Relaxed surfaces of Mo5Ge3 (I4/mcm)

Miller indices refer to the conventional cell with roughly a = 9.8 Å, c = 5.0 Å. A slab's termination, or an adsorbate's site, needn't be the most stable one. Unless it was free, the lattice is the bulk crystal's, which may come from another functional.

A (110) slab (24 Ge and 40 Mo atoms), relaxed in RPBE:
64
Lattice="7.4657 0 0 -3.3721 9.4514 0 0 0 28.6431" pbc="T T F"
Ge -0.403 1.225 7.376
Ge -2.852 8.183 7.395
Ge 3.357 1.181 8.194
Ge 1.569 5.929 8.171
Mo 1.169 3.047 8.521
Mo -0.418 7.907 8.535
Mo 2.133 8.737 8.467
Mo 3.499 3.933 8.58
Mo 1.082 0.379 9.477
Mo 5.583 2.002 9.482
Mo -0.612 5.109 9.546
Mo 3.868 6.672 9.458
Mo 3.711 0.012 10.763
Mo 2.887 2.337 10.797
Ge 4.72 4.325 10.791
Mo 2.059 4.753 10.775
Mo 1.23 7.072 10.754
Ge -1.47 7.449 10.802
Ge 3.027 9.077 10.816
Ge 0.233 2.754 10.854
Mo -0.656 5.09 12.142
Mo 1.013 0.358 12.195
Mo 5.594 1.997 12.161
Mo 3.923 6.71 12.15
Ge 3.312 1.17 13.166
Mo 3.737 4.001 13.224
Ge 1.626 5.914 13.153
Mo -0.481 7.811 13.205
Mo 2.064 8.726 13.242
Mo 1.186 3.1 13.273
Ge 7.04 1.186 14.327
Ge 6.192 3.543 14.326
Ge -2.098 5.909 14.317
Ge -2.947 8.266 14.316
Mo 2.029 0.726 15.401
Mo 4.574 1.64 15.438
Mo 0.357 5.45 15.419
Mo 2.908 6.351 15.37
Ge 2.468 3.537 15.49
Ge 0.782 8.282 15.477
Mo 3.08 9.094 16.448
Mo 0.171 2.741 16.493
Mo 4.749 4.361 16.501
Mo -1.5 7.455 16.482
Ge 1.066 0.374 17.827
Ge 5.564 2.003 17.841
Ge 3.86 6.698 17.789
Mo 1.206 7.115 17.846
Mo 2.864 2.379 17.889
Mo 2.034 4.699 17.868
Ge -0.627 5.127 17.852
Mo 0.382 9.44 17.88
Mo 4.706 4.343 19.097
Mo 0.226 2.779 19.185
Mo -1.489 7.449 19.161
Mo 3.012 9.072 19.166
Mo 4.511 1.545 20.108
Mo 0.595 5.518 20.063
Mo 2.925 6.404 20.122
Mo 1.961 0.715 20.176
Ge 0.737 8.271 20.449
Ge 2.524 3.522 20.472
Ge 6.946 1.268 21.248
Ge 4.496 8.226 21.267

A (110) slab with H added as an adsorbate (24 Ge, 1 H and 40 Mo atoms), relaxed in RPBE with the first 52 atoms held:
65
Lattice="7.4657 0 0 -3.3721 9.4514 0 0 0 28.6431" pbc="T T F"
Ge -0.403 1.225 6.126
Ge -2.852 8.183 6.145
Ge 3.357 1.181 6.944
Ge 1.569 5.929 6.921
Mo 2.133 8.737 7.217
Mo 1.169 3.047 7.271
Mo 3.499 3.933 7.33
Mo -0.418 7.907 7.285
Mo 1.082 0.379 8.227
Mo 5.583 2.002 8.232
Mo 3.868 6.672 8.208
Mo -0.612 5.109 8.296
Mo 3.711 0.012 9.513
Mo 2.887 2.337 9.547
Ge 4.72 4.325 9.541
Mo 2.059 4.753 9.525
Mo 1.23 7.072 9.504
Ge 0.233 2.754 9.604
Ge -1.47 7.449 9.552
Ge 3.027 9.077 9.566
Mo 1.013 0.358 10.945
Mo 5.594 1.997 10.911
Mo -0.656 5.09 10.892
Mo 3.923 6.71 10.9
Ge 3.312 1.17 11.916
Ge 1.626 5.914 11.903
Mo 1.186 3.1 12.023
Mo 3.737 4.001 11.974
Mo -0.481 7.811 11.955
Mo 2.064 8.726 11.992
Ge 7.04 1.186 13.077
Ge 6.192 3.543 13.076
Ge -2.098 5.909 13.067
Ge -2.947 8.266 13.066
Mo 2.908 6.351 14.12
Mo 2.029 0.726 14.151
Mo 4.574 1.64 14.188
Ge 2.468 3.537 14.24
Mo 0.357 5.45 14.169
Ge 0.782 8.282 14.227
Mo 0.171 2.741 15.243
Mo -1.5 7.455 15.232
Mo 3.08 9.094 15.198
Mo 4.749 4.361 15.251
Ge 3.86 6.698 16.539
Ge 1.066 0.374 16.577
Ge 5.564 2.003 16.591
Mo 2.864 2.379 16.639
Mo 2.034 4.699 16.618
Ge -0.627 5.127 16.602
Mo 1.206 7.115 16.596
Mo 0.382 9.44 16.63
Mo 4.79 4.345 17.921
Mo -1.493 7.453 17.915
Mo 3.006 9.076 17.923
Mo 0.172 2.805 18.042
Mo 0.545 5.503 18.805
Mo 1.95 0.712 18.924
Mo 4.474 1.504 18.857
Mo 2.926 6.404 18.875
H -0.928 3.993 19.086
Ge 2.544 3.543 19.194
Ge 0.747 8.234 19.196
Ge 4.499 8.208 20.018
Ge 6.923 1.207 20.065

A (110) slab with H added as an adsorbate (24 Ge, 1 H and 40 Mo atoms), relaxed in RPBE with the first 52 atoms held:
65
Lattice="7.4657 0 0 -3.3721 9.4514 0 0 0 28.6431" pbc="T T F"
Ge -0.403 1.225 6.126
Ge -2.852 8.183 6.145
Ge 3.357 1.181 6.944
Ge 1.569 5.929 6.921
Mo 2.133 8.737 7.217
Mo 1.169 3.047 7.271
Mo 3.499 3.933 7.33
Mo -0.418 7.907 7.285
Mo 1.082 0.379 8.227
Mo 5.583 2.002 8.232
Mo 3.868 6.672 8.208
Mo -0.612 5.109 8.296
Mo 3.711 0.012 9.513
Mo 2.887 2.337 9.547
Ge 4.72 4.325 9.541
Mo 2.059 4.753 9.525
Mo 1.23 7.072 9.504
Ge 0.233 2.754 9.604
Ge -1.47 7.449 9.552
Ge 3.027 9.077 9.566
Mo 1.013 0.358 10.945
Mo 5.594 1.997 10.911
Mo -0.656 5.09 10.892
Mo 3.923 6.71 10.9
Ge 3.312 1.17 11.916
Ge 1.626 5.914 11.903
Mo 1.186 3.1 12.023
Mo 3.737 4.001 11.974
Mo -0.481 7.811 11.955
Mo 2.064 8.726 11.992
Ge 7.04 1.186 13.077
Ge 6.192 3.543 13.076
Ge -2.098 5.909 13.067
Ge -2.947 8.266 13.066
Mo 2.908 6.351 14.12
Mo 2.029 0.726 14.151
Mo 4.574 1.64 14.188
Ge 2.468 3.537 14.24
Mo 0.357 5.45 14.169
Ge 0.782 8.282 14.227
Mo 0.171 2.741 15.243
Mo -1.5 7.455 15.232
Mo 3.08 9.094 15.198
Mo 4.749 4.361 15.251
Ge 3.86 6.698 16.539
Ge 1.066 0.374 16.577
Ge 5.564 2.003 16.591
Mo 2.864 2.379 16.639
Mo 2.034 4.699 16.618
Ge -0.627 5.127 16.602
Mo 1.206 7.115 16.596
Mo 0.382 9.44 16.63
Mo 0.215 2.789 17.942
Mo 4.707 4.365 17.864
Mo -1.496 7.432 17.921
Mo 3.027 9.056 17.926
Mo 1.944 0.711 18.924
Mo 4.534 1.552 18.863
Mo 0.621 5.53 18.87
Mo 2.933 6.406 18.93
Ge 0.703 8.329 19.143
Ge 2.541 3.453 19.176
Ge 6.946 1.268 20
Ge 4.513 8.23 20.039
H 1.739 5.95 20.323

A (110) slab with H added as an adsorbate (24 Ge, 1 H and 40 Mo atoms), relaxed in RPBE with the first 52 atoms held:
65
Lattice="7.4657 0 0 -3.3721 9.4514 0 0 0 28.6431" pbc="T T F"
Ge -0.403 1.225 6.126
Ge -2.852 8.183 6.145
Ge 3.357 1.181 6.944
Ge 1.569 5.929 6.921
Mo 2.133 8.737 7.217
Mo 1.169 3.047 7.271
Mo 3.499 3.933 7.33
Mo -0.418 7.907 7.285
Mo 1.082 0.379 8.227
Mo 5.583 2.002 8.232
Mo 3.868 6.672 8.208
Mo -0.612 5.109 8.296
Mo 3.711 0.012 9.513
Mo 2.887 2.337 9.547
Ge 4.72 4.325 9.541
Mo 2.059 4.753 9.525
Mo 1.23 7.072 9.504
Ge 0.233 2.754 9.604
Ge -1.47 7.449 9.552
Ge 3.027 9.077 9.566
Mo 1.013 0.358 10.945
Mo 5.594 1.997 10.911
Mo -0.656 5.09 10.892
Mo 3.923 6.71 10.9
Ge 3.312 1.17 11.916
Ge 1.626 5.914 11.903
Mo 1.186 3.1 12.023
Mo 3.737 4.001 11.974
Mo -0.481 7.811 11.955
Mo 2.064 8.726 11.992
Ge 7.04 1.186 13.077
Ge 6.192 3.543 13.076
Ge -2.098 5.909 13.067
Ge -2.947 8.266 13.066
Mo 2.908 6.351 14.12
Mo 2.029 0.726 14.151
Mo 4.574 1.64 14.188
Ge 2.468 3.537 14.24
Mo 0.357 5.45 14.169
Ge 0.782 8.282 14.227
Mo 0.171 2.741 15.243
Mo -1.5 7.455 15.232
Mo 3.08 9.094 15.198
Mo 4.749 4.361 15.251
Ge 3.86 6.698 16.539
Ge 1.066 0.374 16.577
Ge 5.564 2.003 16.591
Mo 2.864 2.379 16.639
Mo 2.034 4.699 16.618
Ge -0.627 5.127 16.602
Mo 1.206 7.115 16.596
Mo 0.382 9.44 16.63
Mo 4.704 4.345 17.848
Mo 0.233 2.779 17.947
Mo -1.484 7.447 17.901
Mo 2.985 9.097 17.965
Mo 4.445 1.538 18.82
Mo 0.599 5.511 18.813
Mo 1.985 0.707 18.918
Mo 2.935 6.4 18.88
Ge 2.52 3.534 19.226
Ge 0.743 8.255 19.209
Ge -0.471 1.323 20.002
Ge 4.533 8.203 20
H 6.725 1.309 21.538

A (110) slab with N added as an adsorbate (24 Ge, 40 Mo and 1 N atoms), relaxed in RPBE with the first 52 atoms held:
65
Lattice="7.4657 0 0 -3.3721 9.4514 0 0 0 28.6431" pbc="T T F"
Ge -0.403 1.225 6.126
Ge -2.852 8.183 6.145
Ge 3.357 1.181 6.944
Ge 1.569 5.929 6.921
Mo 2.133 8.737 7.217
Mo 1.169 3.047 7.271
Mo 3.499 3.933 7.33
Mo -0.418 7.907 7.285
Mo 1.082 0.379 8.227
Mo 5.583 2.002 8.232
Mo 3.868 6.672 8.208
Mo -0.612 5.109 8.296
Mo 3.711 0.012 9.513
Mo 2.887 2.337 9.547
Ge 4.72 4.325 9.541
Mo 2.059 4.753 9.525
Mo 1.23 7.072 9.504
Ge 0.233 2.754 9.604
Ge -1.47 7.449 9.552
Ge 3.027 9.077 9.566
Mo 1.013 0.358 10.945
Mo 5.594 1.997 10.911
Mo -0.656 5.09 10.892
Mo 3.923 6.71 10.9
Ge 3.312 1.17 11.916
Ge 1.626 5.914 11.903
Mo 1.186 3.1 12.023
Mo 3.737 4.001 11.974
Mo -0.481 7.811 11.955
Mo 2.064 8.726 11.992
Ge 7.04 1.186 13.077
Ge 6.192 3.543 13.076
Ge -2.098 5.909 13.067
Ge -2.947 8.266 13.066
Mo 2.908 6.351 14.12
Mo 2.029 0.726 14.151
Mo 4.574 1.64 14.188
Ge 2.468 3.537 14.24
Mo 0.357 5.45 14.169
Ge 0.782 8.282 14.227
Mo 0.171 2.741 15.243
Mo -1.5 7.455 15.232
Mo 3.08 9.094 15.198
Mo 4.749 4.361 15.251
Ge 3.86 6.698 16.539
Ge 1.066 0.374 16.577
Ge 5.564 2.003 16.591
Mo 2.864 2.379 16.639
Mo 2.034 4.699 16.618
Ge -0.627 5.127 16.602
Mo 1.206 7.115 16.596
Mo 0.382 9.44 16.63
Mo -1.5 7.463 17.942
Mo 3.017 9.032 17.931
Mo 0.179 2.692 18.123
Mo 4.905 4.309 18.114
Mo 2.891 6.388 18.85
Mo 1.942 0.683 18.942
Mo 4.492 1.458 18.875
Mo 0.3 5.453 18.878
Ge 2.563 3.544 19.157
Ge 0.762 8.201 19.192
N -0.926 4.009 19.282
Ge 4.489 8.129 20.047
Ge 6.913 1.075 20.151

A (110) slab with N added as an adsorbate (24 Ge, 40 Mo and 1 N atoms), relaxed in RPBE with the first 52 atoms held:
65
Lattice="7.4657 0 0 -3.3721 9.4514 0 0 0 28.6431" pbc="T T F"
Ge -0.403 1.225 6.126
Ge -2.852 8.183 6.145
Ge 3.357 1.181 6.944
Ge 1.569 5.929 6.921
Mo 2.133 8.737 7.217
Mo 1.169 3.047 7.271
Mo 3.499 3.933 7.33
Mo -0.418 7.907 7.285
Mo 1.082 0.379 8.227
Mo 5.583 2.002 8.232
Mo 3.868 6.672 8.208
Mo -0.612 5.109 8.296
Mo 3.711 0.012 9.513
Mo 2.887 2.337 9.547
Ge 4.72 4.325 9.541
Mo 2.059 4.753 9.525
Mo 1.23 7.072 9.504
Ge 0.233 2.754 9.604
Ge -1.47 7.449 9.552
Ge 3.027 9.077 9.566
Mo 1.013 0.358 10.945
Mo 5.594 1.997 10.911
Mo -0.656 5.09 10.892
Mo 3.923 6.71 10.9
Ge 3.312 1.17 11.916
Ge 1.626 5.914 11.903
Mo 1.186 3.1 12.023
Mo 3.737 4.001 11.974
Mo -0.481 7.811 11.955
Mo 2.064 8.726 11.992
Ge 7.04 1.186 13.077
Ge 6.192 3.543 13.076
Ge -2.098 5.909 13.067
Ge -2.947 8.266 13.066
Mo 2.908 6.351 14.12
Mo 2.029 0.726 14.151
Mo 4.574 1.64 14.188
Ge 2.468 3.537 14.24
Mo 0.357 5.45 14.169
Ge 0.782 8.282 14.227
Mo 0.171 2.741 15.243
Mo -1.5 7.455 15.232
Mo 3.08 9.094 15.198
Mo 4.749 4.361 15.251
Ge 3.86 6.698 16.539
Ge 1.066 0.374 16.577
Ge 5.564 2.003 16.591
Mo 2.864 2.379 16.639
Mo 2.034 4.699 16.618
Ge -0.627 5.127 16.602
Mo 1.206 7.115 16.596
Mo 0.382 9.44 16.63
Mo 4.719 4.425 17.904
Mo 0.201 2.82 17.98
Mo -1.482 7.385 17.982
Mo 3.033 9.009 17.964
Mo 1.946 0.741 18.909
Mo 4.586 1.569 18.885
Mo 0.486 5.479 18.909
Mo 3.062 6.438 18.99
Ge 2.592 3.37 19.145
Ge 0.658 8.429 19.117
Ge 6.961 1.266 20.022
Ge -2.913 8.265 20.096
N 1.734 5.811 20.242
